Relaxed structures: F-43m BeSe(110) on F-43m CdTe(110)

3 cells of BeSe(110) on 2 of CdTe(110), with [1-1-2] along [001]; the film is strained by +3.4% and +3.4% in the plane and −1.2% along its normal. The learned potential PET-MAD placed the film on the substrate, for up to three pairs of terminations. DFT then relaxed up to 6 Å on each side of the interface, with the rest of the substrate held and the rest of the film rigid, and the same atoms of each slab alone.

The strained slab of F-43m BeSe(110) alone (30 Be and 30 Se atoms), relaxed in r2SCAN+rVV10:
60
Lattice="0 6.5269 0 -9.2304 0 0 0 0 30.24" pbc="T T F"
Se -4.875 1.823 6.97
Se -1.8 3.998 6.97
Se -7.952 6.175 6.97
Be -2.766 2.103 7.492
Be -8.921 4.279 7.493
Be -5.843 6.455 7.492
Be -8.697 0.706 8.782
Se -1.763 0.688 8.821
Se -7.917 2.863 8.821
Be -5.62 2.881 8.782
Se -4.84 5.039 8.821
Be -2.544 5.057 8.782
Se -4.849 1.788 10.625
Be -2.548 1.8 10.638
Be -8.701 3.975 10.638
Se -1.772 3.964 10.625
Se -7.926 6.139 10.625
Be -5.625 6.151 10.638
Be -8.699 0.709 12.417
Se -1.765 0.694 12.417
Se -7.919 2.869 12.417
Be -5.622 2.884 12.417
Se -4.842 5.045 12.417
Be -2.545 5.06 12.417
Se -4.842 1.782 14.218
Be -2.545 1.797 14.219
Be -8.699 3.972 14.219
Se -1.765 3.957 14.218
Se -7.919 6.133 14.218
Be -5.622 6.148 14.219
Be -8.699 0.709 16.02
Se -1.765 0.694 16.02
Se -7.919 2.869 16.02
Be -5.622 2.884 16.02
Se -4.842 5.045 16.02
Be -2.545 5.06 16.02
Se -4.842 1.782 17.821
Be -2.545 1.797 17.821
Be -8.699 3.972 17.821
Se -1.765 3.957 17.821
Se -7.919 6.133 17.821
Be -5.622 6.148 17.821
Be -8.701 0.711 19.6
Se -1.772 0.701 19.615
Se -7.925 2.877 19.615
Be -5.625 2.887 19.6
Se -4.849 5.053 19.615
Be -2.548 5.062 19.6
Se -4.84 1.776 21.418
Se -1.763 3.951 21.418
Se -7.916 6.127 21.418
Be -2.545 1.794 21.456
Be -8.698 3.969 21.456
Be -5.622 6.145 21.456
Be -8.916 1.016 22.748
Be -5.84 3.191 22.748
Be -2.763 5.367 22.748
Se -1.797 0.737 23.27
Se -7.951 2.912 23.27
Se -4.874 5.088 23.27
